Relaxed structures from a DFT study of these cases:
- rutile TiO2 with 1 N for O and 1 interstitial H in 16 formula units; lowest arrangement found, stress-free
- anatase TiO2 with 1 N for O and 1 interstitial H in 16 formula units; lowest arrangement found, stress-free

They can include metastable forms, forms that only their symmetry keeps from distorting, and reference structures, such as a clean host or a free molecule. Many lattices were held, and may come from another functional. Learned potentials proposed many of the starting structures, and made any amorphous part.

A crystal, started in the rutile structure (Ti16HNO31), relaxed in PBEsol with the lattice free:
{"group": "Cm", "cell": {"a": 13.02, "b": 11.777, "c": 9.144, "beta": 134.6}, "sites": [["H", "2a", 0.4856, 0, 0.7742], ["N", "2a", 0.4172, 0, 0.7964], ["O", "2a", 0.0937, 0.5, 0.6939], ["O", "2a", 0.0959, 0, 0.1881], ["O", "2a", 0.097, 0.5, 0.1954], ["O", "2a", 0.0972, 0, 0.693], ["O", "2a", 0.4051, 0.5, 0.8], ["O", "2a", 0.4059, 0, 0.3012], ["O", "2a", 0.4076, 0.5, 0.3033], ["O", "4b", 0.0968, 0.25, 0.693], ["O", "4b", 0.0994, 0.2474, 0.1934], ["O", "4b", 0.1544, 0.1257, 0.5007], ["O", "4b", 0.1554, 0.3746, 0.5013], ["O", "4b", 0.1565, 0.1247, 0.0002], ["O", "4b", 0.1606, 0.3749, 0.0065], ["O", "4b", 0.3447, 0.1258, 0.4882], ["O", "4b", 0.3468, 0.3752, 0.4927], ["O", "4b", 0.3478, 0.1235, 0.9915], ["O", "4b", 0.348, 0.3745, 0.9928], ["O", "4b", 0.4062, 0.25, 0.3019], ["O", "4b", 0.4063, 0.2506, 0.8011], ["Ti", "2a", 0.2372, 0, 0.4893], ["Ti", "2a", 0.247, 0.5, 0.5023], ["Ti", "2a", 0.2491, 0, 0.9945], ["Ti", "2a", 0.2619, 0.5, 0.0083], ["Ti", "4b", 0.0016, 0.1263, 0.9965], ["Ti", "4b", 0.247, 0.2536, 0.998], ["Ti", "4b", 0.2549, 0.2501, 0.5014], ["Ti", "4b", 0.4957, 0.1242, 0.4953], ["Ti", "4b", 0.498, 0.1246, 0.0044], ["Ti", "4b", 0.4984, 0.3733, 0.4998]]}

A crystal, started in the rutile structure (Ti16HNO31), relaxed in r2SCAN+rVV10 with the lattice free:
{"group": "Cm", "cell": {"a": 12.993, "b": 11.822, "c": 9.13, "beta": 134.58}, "sites": [["H", "2a", 0.4838, 0, 0.7752], ["N", "2a", 0.4159, 0, 0.7964], ["O", "2a", 0.0943, 0.5, 0.6939], ["O", "2a", 0.0953, 0, 0.1877], ["O", "2a", 0.097, 0, 0.693], ["O", "2a", 0.0972, 0.5, 0.1956], ["O", "2a", 0.405, 0.5, 0.7998], ["O", "2a", 0.4057, 0, 0.301], ["O", "2a", 0.4074, 0.5, 0.3031], ["O", "4b", 0.0967, 0.2501, 0.6931], ["O", "4b", 0.099, 0.2473, 0.1937], ["O", "4b", 0.1541, 0.1256, 0.5005], ["O", "4b", 0.1553, 0.3748, 0.5014], ["O", "4b", 0.1562, 0.1247, 0.0003], ["O", "4b", 0.1602, 0.3747, 0.0066], ["O", "4b", 0.3447, 0.1258, 0.4881], ["O", "4b", 0.3467, 0.375, 0.4925], ["O", "4b", 0.3476, 0.1236, 0.9915], ["O", "4b", 0.3477, 0.3747, 0.9926], ["O", "4b", 0.4061, 0.2505, 0.8012], ["O", "4b", 0.4062, 0.2499, 0.3017], ["Ti", "2a", 0.2374, 0, 0.4885], ["Ti", "2a", 0.2475, 0.5, 0.5019], ["Ti", "2a", 0.2499, 0, 0.9956], ["Ti", "2a", 0.2613, 0.5, 0.0075], ["Ti", "4b", 0.0014, 0.1262, 0.996], ["Ti", "4b", 0.2476, 0.2533, 0.9985], ["Ti", "4b", 0.255, 0.2497, 0.5008], ["Ti", "4b", 0.4973, 0.1243, 0.4959], ["Ti", "4b", 0.4989, 0.1248, 0.0046], ["Ti", "4b", 0.4992, 0.3735, 0.5]]}

A crystal, started in the rutile structure (Ti16HNO31), relaxed in LDA with the lattice free:
{"group": "Cm", "cell": {"a": 12.89, "b": 11.693, "c": 9.043, "beta": 134.46}, "sites": [["H", "2a", 0.4859, 0, 0.7704], ["N", "2a", 0.4183, 0, 0.796], ["O", "2a", 0.0926, 0.5, 0.6956], ["O", "2a", 0.095, 0, 0.1885], ["O", "2a", 0.096, 0.5, 0.196], ["O", "2a", 0.0968, 0, 0.6939], ["O", "2a", 0.4054, 0.5, 0.7997], ["O", "2a", 0.4066, 0, 0.3012], ["O", "2a", 0.4081, 0.5, 0.3035], ["O", "4b", 0.0961, 0.2502, 0.694], ["O", "4b", 0.0989, 0.2474, 0.1944], ["O", "4b", 0.1546, 0.1259, 0.5026], ["O", "4b", 0.1554, 0.3745, 0.5034], ["O", "4b", 0.1568, 0.1245, 0.002], ["O", "4b", 0.1608, 0.3749, 0.0089], ["O", "4b", 0.3436, 0.1254, 0.4865], ["O", "4b", 0.3459, 0.3755, 0.4915], ["O", "4b", 0.3471, 0.124, 0.9903], ["O", "4b", 0.3472, 0.3745, 0.9915], ["O", "4b", 0.4066, 0.25, 0.3018], ["O", "4b", 0.4067, 0.2504, 0.8008], ["Ti", "2a", 0.2379, 0, 0.4887], ["Ti", "2a", 0.2471, 0.5, 0.5008], ["Ti", "2a", 0.2507, 0, 0.9962], ["Ti", "2a", 0.2606, 0.5, 0.0071], ["Ti", "4b", 0.0013, 0.1261, 0.9956], ["Ti", "4b", 0.2478, 0.2528, 0.9981], ["Ti", "4b", 0.254, 0.25, 0.4997], ["Ti", "4b", 0.497, 0.1246, 0.4956], ["Ti", "4b", 0.4992, 0.1248, 0.0033], ["Ti", "4b", 0.4993, 0.3738, 0.5001]]}
